Relaxed crystal structures

OsPtAs4 (P21/c), no spin, relaxed in r2SCAN:
{"group": "P2_1/c", "cell": {"a": 6.215, "b": 6.115, "c": 6.195, "beta": 111.21}, "sites": [["Os", "2a", 0, 0, 0], ["Pt", "2d", 0.5, 0, 0.5], ["As", "4e", 0.0802, 0.6334, 0.8971], ["As", "4e", 0.6016, 0.6236, 0.4124]]}

RuIrAs3S (P-1), relaxed in r2SCAN:
{"group": "P-1", "cell": {"a": 6.017, "b": 6.01, "c": 6.091, "alpha": 88.55, "beta": 112.07, "gamma": 91.34}, "sites": [["Ru", "2i", 0.2163, 0.0004, 0.2013], ["Ir", "2i", 0.2273, 0.4958, 0.7107], ["S", "2i", 0.1583, 0.1242, 0.8182], ["As", "2i", 0.1591, 0.3673, 0.3147], ["As", "2i", 0.346, 0.628, 0.1269], ["As", "2i", 0.3523, 0.8733, 0.6266]]}
